Relaxed surfaces of Hf5Pb3 (P63/mcm)

Miller indices refer to the conventional cell with roughly a = 8.5 Å, c = 5.8 Å. A slab's termination, or an adsorbate's site, needn't be the most stable one. Unless it was free, the lattice is the bulk crystal's, which may come from another functional.

A (0001) slab with Pb12 beyond the crystal's formula (30 Hf and 30 Pb atoms), relaxed in r2SCAN:
60
Lattice="8.5224 0 0 0 14.7612 0 0 0 23.6624" pbc="T T F"
Pb 1.69 2.745 7.065
Pb 0.616 7.381 7.115
Pb 1.69 12.016 7.065
Pb 5.246 0 7.305
Pb 6.099 4.123 7.385
Pb 6.099 10.639 7.385
Pb 3.217 5.54 7.461
Pb 3.217 9.221 7.461
Pb 6.075 7.381 7.59
Hf 2.185 0 7.747
Hf 7.694 1.511 7.882
Hf 7.694 13.25 7.882
Hf 0.122 4.737 8.686
Hf 0.122 10.024 8.686
Hf 4.173 2.401 8.79
Hf 4.173 12.36 8.79
Pb 7.996 7.381 10.182
Hf 5.417 5.603 10.319
Hf 5.417 9.158 10.319
Pb 3.433 0 10.398
Hf 1.016 1.701 10.367
Pb 6.822 2.935 10.399
Pb 2.6 4.454 10.404
Pb 2.6 10.307 10.404
Pb 6.822 11.827 10.399
Hf 1.016 13.06 10.367
Hf 6.513 0 10.499
Hf 2.894 7.381 10.961
Hf 4.261 2.43 11.831
Hf 0 4.954 11.831
Hf 0 9.807 11.831
Hf 4.261 12.331 11.831
Hf 5.629 7.381 12.702
Hf 2.01 0 13.163
Pb 5.089 0 13.264
Hf 7.507 1.701 13.296
Pb 1.7 2.935 13.264
Pb 5.922 4.454 13.258
Hf 3.105 5.603 13.343
Hf 3.105 9.158 13.343
Pb 5.922 10.307 13.258
Pb 1.7 11.827 13.264
Hf 7.507 13.06 13.296
Pb 0.526 7.381 13.481
Hf 4.35 2.401 14.872
Hf 4.35 12.36 14.872
Hf 8.401 4.737 14.976
Hf 8.401 10.024 14.976
Hf 0.828 1.511 15.78
Hf 0.828 13.25 15.78
Hf 6.337 0 15.915
Pb 2.448 7.381 16.072
Pb 5.306 5.54 16.201
Pb 5.306 9.221 16.201
Pb 2.424 4.123 16.277
Pb 2.424 10.639 16.277
Pb 3.276 0 16.358
Pb 7.906 7.381 16.548
Pb 6.833 2.745 16.598
Pb 6.833 12.016 16.598

A (0001) slab with Hf3Pb3 beyond the crystal's formula (18 Hf and 12 Pb atoms), relaxed in r2SCAN:
30
Lattice="8.5224 0 0 -4.2612 7.3806 0 0 0 23.6624" pbc="T T F"
Pb 5.147 0 7.272
Pb 1.688 2.924 7.272
Pb -2.573 4.457 7.272
Hf 1.824 0 7.819
Hf -0.912 1.579 7.819
Hf 3.349 5.801 7.819
Hf 4.261 2.46 8.779
Hf 0 4.92 8.779
Pb 3.418 0 10.361
Hf 6.519 0 10.438
Hf 1.001 1.735 10.438
Pb -1.709 2.96 10.361
Pb 2.552 4.42 10.361
Hf -3.26 5.646 10.438
Hf 4.261 2.46 11.831
Hf 0 4.92 11.831
Hf 2.003 0 13.224
Hf -1.001 1.735 13.224
Hf 3.26 5.646 13.224
Pb 5.104 0 13.301
Pb 1.709 2.96 13.301
Pb -2.552 4.42 13.301
Hf 4.261 2.46 14.884
Hf 0 4.92 14.884
Hf 6.699 0 15.844
Hf 0.912 1.579 15.844
Hf -3.349 5.801 15.844
Pb 3.376 0 16.39
Pb -1.688 2.924 16.39
Pb 2.573 4.457 16.39

A (0001) slab with HfPb5 beyond the crystal's formula (36 Hf and 26 Pb atoms), relaxed in r2SCAN:
62
Lattice="8.5224 0 0 0 14.7612 0 0 0 26.5499" pbc="T T F"
Pb 8.516 9.896 7.182
Pb 1.653 2.976 8.548
Pb 5.262 0.023 8.689
Pb 5.88 4.563 8.725
Pb 0.835 7.325 8.721
Pb 1.721 12.009 8.733
Pb 5.849 10.275 8.784
Hf 2.156 0.117 9.043
Hf 7.468 1.921 9.037
Hf 3.185 5.583 9.116
Hf 3.123 9.215 9.091
Hf 5.517 7.403 9.607
Hf 7.904 13.735 9.575
Hf 4.159 2.467 10.14
Hf 8.486 4.899 10.163
Hf 4.327 12.383 10.206
Hf 8.518 9.885 10.327
Hf 0.744 1.346 11.458
Hf 2.779 7.404 11.564
Pb 6.756 2.974 11.738
Pb 3.416 0.042 11.767
Pb 2.45 4.368 11.772
Pb 7.66 7.38 11.808
Pb 2.587 10.382 11.765
Pb 6.876 11.902 11.847
Hf 6.446 0.065 11.951
Hf 5.213 5.538 11.958
Hf 5.322 9.266 11.96
Hf 1.091 13.009 11.956
Hf 4.24 2.451 13.275
Hf 8.467 4.927 13.26
Hf 0.055 9.834 13.29
Hf 4.283 12.311 13.275
Hf 7.432 1.752 14.594
Hf 3.2 5.496 14.59
Hf 3.31 9.223 14.592
Hf 2.076 14.697 14.599
Pb 1.647 2.859 14.703
Pb 0.862 7.381 14.742
Pb 5.935 4.379 14.785
Pb 6.072 10.393 14.777
Pb 1.766 11.787 14.812
Pb 5.107 14.719 14.783
Hf 5.743 7.357 14.985
Hf 7.778 13.415 15.092
Hf 0.005 4.876 16.223
Hf 4.196 2.378 16.344
Hf 0.037 9.862 16.387
Hf 4.364 12.294 16.41
Hf 3.006 7.358 16.943
Hf 0.619 1.026 16.975
Hf 5.337 9.179 17.434
Hf 5.399 5.546 17.458
Hf 1.054 12.84 17.513
Hf 6.366 14.644 17.507
Pb 6.801 2.752 17.817
Pb 2.673 4.486 17.766
Pb 7.687 7.436 17.829
Pb 2.642 10.198 17.824
Pb 3.261 14.738 17.86
Pb 6.869 11.785 18.002
Pb 0.007 4.866 19.368

A (0001) slab with Hf3Pb5 beyond the crystal's formula (18 Hf and 14 Pb atoms), relaxed in r2SCAN:
32
Lattice="8.5224 0 0 -4.2612 7.3806 0 0 0 26.5499" pbc="T T F"
Pb 0 4.92 7.174
Pb 5.151 0.109 8.691
Pb 1.78 2.865 8.691
Pb 5.852 4.406 8.691
Hf -0.873 1.565 9.282
Hf 3.342 5.843 9.282
Hf -2.47 7.354 9.282
Hf 4.261 2.46 10.267
Hf 0 4.92 10.323
Hf 1.024 1.781 11.819
Pb -1.694 2.941 11.823
Pb 2.561 4.443 11.823
Hf -3.23 5.603 11.819
Pb -0.867 7.377 11.823
Hf 2.207 7.376 11.819
Hf 4.261 2.46 13.267
Hf 0 4.92 13.283
Hf 2.054 0.004 14.731
Pb 5.128 0.004 14.727
Hf 7.492 1.777 14.731
Pb 1.7 2.938 14.727
Pb 5.955 4.439 14.727
Hf 3.238 5.599 14.731
Hf 4.261 2.46 16.227
Hf 0 4.92 16.283
Hf 6.731 0.027 17.268
Hf 0.919 1.538 17.268
Hf 5.134 5.816 17.268
Pb -1.591 2.974 17.859
Pb 2.481 4.515 17.859
Pb -0.89 7.271 17.859
Pb 4.261 2.46 19.376

A (0001) slab with Pb8 beyond the crystal's formula (40 Hf and 32 Pb atoms), relaxed in r2SCAN:
72
Lattice="8.5224 0 0 0 14.7612 0 0 0 29.4373" pbc="T T F"
Pb 2.6 10.257 7.424
Pb 6.862 11.885 7.424
Pb 4.956 8.318 8.054
Pb 0.695 13.823 8.054
Hf 8.519 9.834 8.844
Hf 4.258 12.308 8.844
Pb 5.189 0.111 10.109
Pb 0.928 7.269 10.109
Pb 1.74 2.933 10.163
Pb 6.001 4.447 10.163
Pb 5.895 10.269 10.368
Pb 1.634 11.872 10.368
Hf 2.146 0.048 10.556
Hf 6.407 7.333 10.556
Hf 3.117 9.213 10.556
Hf 7.379 12.929 10.556
Hf 7.87 1.22 10.863
Hf 3.609 6.16 10.863
Hf 4.337 2.522 11.676
Hf 0.076 4.858 11.676
Hf 8.483 9.824 11.792
Hf 4.222 12.318 11.792
Hf 5.052 8.807 13.229
Hf 0.791 13.334 13.229
Pb 3.4 0.002 13.259
Hf 1.162 1.851 13.281
Pb 6.921 2.84 13.265
Pb 2.66 4.541 13.265
Hf 5.424 5.529 13.281
Pb 7.662 7.378 13.259
Hf 2.143 7.465 13.287
Pb 2.493 10.401 13.294
Pb 6.755 11.741 13.294
Hf 6.404 14.677 13.287
Hf 4.3 2.471 14.674
Hf 0.039 4.91 14.674
Hf 8.483 9.851 14.763
Hf 4.222 12.29 14.763
Pb 1.768 3.021 16.143
Pb 6.029 4.36 16.143
Hf 2.118 0.084 16.15
Hf 7.731 1.427 16.208
Hf 3.47 5.954 16.208
Hf 6.38 7.296 16.15
Pb 0.861 7.383 16.178
Hf 3.099 9.232 16.156
Pb 5.862 10.22 16.172
Pb 1.601 11.921 16.172
Hf 7.36 12.91 16.156
Pb 5.122 14.759 16.178
Hf 4.301 2.443 17.645
Hf 0.04 4.937 17.645
Hf 8.446 9.903 17.761
Hf 4.185 12.239 17.761
Hf 4.913 8.601 18.575
Hf 0.652 13.541 18.575
Hf 1.144 1.832 18.882
Hf 5.405 5.548 18.882
Hf 2.115 7.428 18.881
Hf 6.376 14.713 18.881
Pb 6.888 2.889 19.07
Pb 2.627 4.492 19.07
Pb 7.595 7.492 19.328
Pb 2.521 10.314 19.274
Pb 6.782 11.828 19.274
Pb 3.333 14.65 19.328
Hf 4.264 2.453 20.594
Hf 0.003 4.928 20.594
Pb 7.828 0.938 21.383
Pb 3.567 6.443 21.383
Pb 1.661 2.877 22.013
Pb 5.922 4.504 22.013

A (0001) slab with HfPb5 beyond the crystal's formula (16 Hf and 14 Pb atoms), relaxed in r2SCAN:
30
Lattice="8.5224 0 0 -4.2612 7.3806 0 0 0 23.6624" pbc="T T F"
Pb 5.508 0 7.221
Pb 1.774 3.149 7.257
Pb 6.035 4.231 7.257
Pb 1.96 0 7.486
Hf -0.727 1.645 7.904
Hf 3.534 5.735 7.904
Hf 4.255 2.366 8.758
Hf -0.006 5.015 8.758
Pb -1.729 2.995 10.344
Pb 2.532 4.386 10.344
Pb 3.42 0 10.419
Hf 6.613 0 10.414
Hf 0.985 1.738 10.487
Hf 5.246 5.642 10.487
Hf 4.261 2.488 11.831
Hf 0 4.893 11.831
Hf 1.909 0 13.248
Pb 5.103 0 13.243
Hf -0.985 1.738 13.175
Hf 3.276 5.642 13.175
Pb 1.729 2.995 13.318
Pb -2.532 4.386 13.318
Hf 4.267 2.366 14.905
Hf 0.006 5.015 14.905
Hf 0.727 1.645 15.759
Hf 4.988 5.735 15.759
Pb 6.562 0 16.177
Pb 3.014 0 16.441
Pb -1.774 3.149 16.405
Pb 2.487 4.231 16.405

A (0001) slab with Hf4Pb10 beyond the crystal's formula (14 Hf and 16 Pb atoms), relaxed in r2SCAN:
30
Lattice="8.5224 0 0 -4.2612 7.3806 0 0 0 23.6624" pbc="T T F"
Pb -2.237 3.875 6.693
Pb 1.776 2.797 7.468
Pb 3.497 5.472 7.453
Pb -2.226 7.088 7.453
Pb 0.951 7.241 7.468
Hf -0.716 1.239 8.134
Hf 4.571 2.565 8.75
Hf -0.246 4.704 8.75
Hf -3.221 5.578 10.189
Pb 2.495 4.293 10.312
Pb -0.704 7.366 10.312
Pb -1.63 2.824 10.547
Hf 1.019 1.523 10.584
Hf 2.433 7.26 10.584
Hf 4.252 2.455 11.831
Hf 0.009 4.926 11.831
Hf 1.828 0.121 13.079
Pb -2.631 4.557 13.115
Hf 3.242 5.858 13.079
Pb 4.966 0.014 13.35
Pb 1.766 3.087 13.35
Hf -1.04 1.802 13.473
Hf 4.507 2.676 14.913
Hf -0.31 4.815 14.913
Hf -3.546 6.141 15.529
Pb 3.31 0.14 16.194
Pb 6.488 0.293 16.21
Pb 0.764 1.908 16.21
Pb 2.485 4.584 16.194
Pb -2.024 3.505 16.969

A (0001) slab with HfPb9 beyond the crystal's formula (36 Hf and 30 Pb atoms), relaxed in r2SCAN:
66
Lattice="8.5224 0 0 0 14.7612 0 0 0 26.5499" pbc="T T F"
Pb 4.359 2.447 7.052
Pb 4.214 12.519 7.078
Pb 0.06 9.916 7.159
Pb 1.667 3.053 8.475
Pb 6.002 4.594 8.612
Pb 5.877 10.311 8.646
Pb 0.914 7.366 8.707
Pb 5.362 0.005 8.807
Pb 1.728 11.967 8.85
Hf 2.194 0.148 9.013
Hf 7.56 1.907 9.059
Hf 3.288 5.744 9.245
Hf 6.205 7.448 9.183
Hf 3.527 8.672 9.49
Hf 8.025 13.767 9.643
Hf 0.041 4.891 10.168
Hf 4.222 2.531 10.25
Hf 0.042 9.917 10.343
Hf 4.395 12.279 10.378
Hf 0.796 1.374 11.458
Pb 3.458 0.039 11.746
Pb 6.774 3.08 11.715
Hf 5.107 5.846 11.745
Pb 2.483 4.333 11.813
Pb 7.665 7.363 11.774
Hf 5.476 9.302 11.779
Hf 6.463 0.132 11.938
Hf 2.146 7.29 11.865
Pb 2.66 10.223 11.883
Pb 6.957 11.974 11.911
Hf 1.207 12.941 11.954
Hf 4.27 2.46 13.258
Hf 8.494 4.944 13.28
Hf 0.029 9.818 13.27
Hf 4.252 12.301 13.292
Hf 7.315 1.821 14.596
Pb 1.565 2.787 14.639
Hf 2.06 14.629 14.612
Pb 5.863 4.538 14.667
Hf 6.376 7.472 14.685
Pb 6.039 10.428 14.737
Hf 3.046 5.459 14.771
Pb 0.857 7.398 14.776
Hf 3.415 8.916 14.805
Pb 1.748 11.682 14.835
Pb 5.064 14.722 14.804
Hf 7.726 13.387 15.092
Hf 4.128 2.482 16.172
Hf 8.48 4.845 16.207
Hf 4.3 12.231 16.3
Hf 8.481 9.87 16.382
Hf 0.497 0.994 16.907
Hf 4.995 6.089 17.06
Hf 5.234 9.017 17.305
Hf 2.317 7.313 17.367
Hf 0.963 12.854 17.491
Hf 6.328 14.613 17.536
Pb 6.795 2.794 17.7
Pb 3.16 14.756 17.743
Pb 7.608 7.395 17.842
Pb 2.645 4.451 17.904
Pb 2.521 10.167 17.938
Pb 6.856 11.708 18.074
Pb 8.462 4.846 19.391
Pb 4.308 2.242 19.472
Pb 4.164 12.314 19.498

A (0001) slab with Hf3Pb7 beyond the crystal's formula (18 Hf and 16 Pb atoms), relaxed in r2SCAN:
34
Lattice="8.5224 0 0 -4.2612 7.3806 0 0 0 29.4373" pbc="T T F"
Pb 1.446 0.41 8.012
Pb 3.183 6.333 8.012
Pb -1.721 2.981 10.152
Pb 2.546 4.381 10.267
Pb -0.806 7.366 10.267
Hf -3.274 5.67 10.571
Hf 6.582 0.087 10.694
Hf 0.895 1.724 10.694
Hf 4.273 2.451 11.724
Hf 0.002 4.905 11.724
Hf -0.98 1.698 13.258
Pb 1.714 2.939 13.302
Pb -2.56 4.435 13.251
Hf 3.245 5.611 13.284
Hf -2.221 7.376 13.284
Pb 0.859 7.366 13.302
Hf 4.282 2.472 14.719
Hf -0.021 4.908 14.719
Pb 3.402 0.015 16.135
Pb 2.547 4.442 16.135
Hf 6.482 0.005 16.153
Hf 1.016 1.769 16.153
Pb -1.701 2.946 16.187
Hf -3.281 5.683 16.179
Hf 4.259 2.475 17.714
Hf -0.012 4.93 17.714
Hf 3.366 5.657 18.743
Hf -2.321 7.294 18.743
Hf -0.987 1.71 18.867
Pb 5.067 0.015 19.17
Pb 1.715 3 19.17
Pb -2.54 4.399 19.286
Pb 1.078 1.047 21.426
Pb 2.815 6.971 21.426

A (0001) slab with Hf3Pb3 beyond the crystal's formula (38 Hf and 24 Pb atoms), relaxed in r2SCAN:
62
Lattice="8.5224 0 0 0 14.7612 0 0 0 26.5499" pbc="T T F"
Hf 0.006 9.714 7.593
Pb 5.832 10.331 8.419
Pb 1.729 11.9 8.41
Pb 5.272 0.033 8.75
Pb 1.016 7.176 8.65
Pb 1.717 2.875 8.8
Pb 5.99 4.51 8.806
Hf 2.158 0.001 9.088
Hf 6.464 7.425 9.053
Hf 3.167 9.189 9.097
Hf 7.491 12.891 9.062
Hf 7.928 1.099 9.59
Hf 3.713 6.258 9.589
Hf 4.211 12.251 10.076
Hf 4.376 2.498 10.24
Hf 0.088 4.831 10.268
Hf 8.495 9.86 10.275
Hf 5.013 8.675 11.482
Hf 0.746 13.429 11.498
Pb 2.534 10.451 11.743
Pb 6.713 11.726 11.717
Pb 3.456 14.723 11.739
Pb 7.699 7.36 11.764
Pb 6.923 2.854 11.891
Pb 2.66 4.506 11.868
Hf 2.193 7.472 11.909
Hf 1.169 1.801 11.966
Hf 5.417 5.546 11.985
Hf 6.459 14.681 11.961
Hf 8.492 9.846 13.221
Hf 4.282 2.442 13.278
Hf 0.031 4.915 13.329
Hf 4.24 12.319 13.272
Hf 2.063 0.08 14.589
Hf 6.329 7.289 14.641
Hf 3.105 9.215 14.565
Hf 7.353 12.96 14.584
Pb 5.863 10.255 14.681
Pb 1.599 11.907 14.659
Pb 5.067 0.038 14.81
Pb 1.809 3.035 14.833
Pb 5.989 4.31 14.807
Pb 0.823 7.401 14.786
Hf 7.776 1.332 15.052
Hf 3.509 6.086 15.068
Hf 0.028 4.902 16.275
Hf 8.434 9.931 16.281
Hf 4.146 12.263 16.31
Hf 4.311 2.51 16.474
Hf 4.81 8.503 16.96
Hf 0.594 13.662 16.96
Hf 6.364 -0.001 17.462
Hf 1.031 1.87 17.488
Hf 5.355 5.572 17.453
Hf 2.059 7.336 17.497
Pb 2.533 10.251 17.744
Pb 6.805 11.886 17.75
Pb 3.251 14.728 17.8
Pb 7.507 7.585 17.9
Pb 6.794 2.862 18.14
Pb 2.691 4.43 18.131
Hf 8.516 5.047 18.957
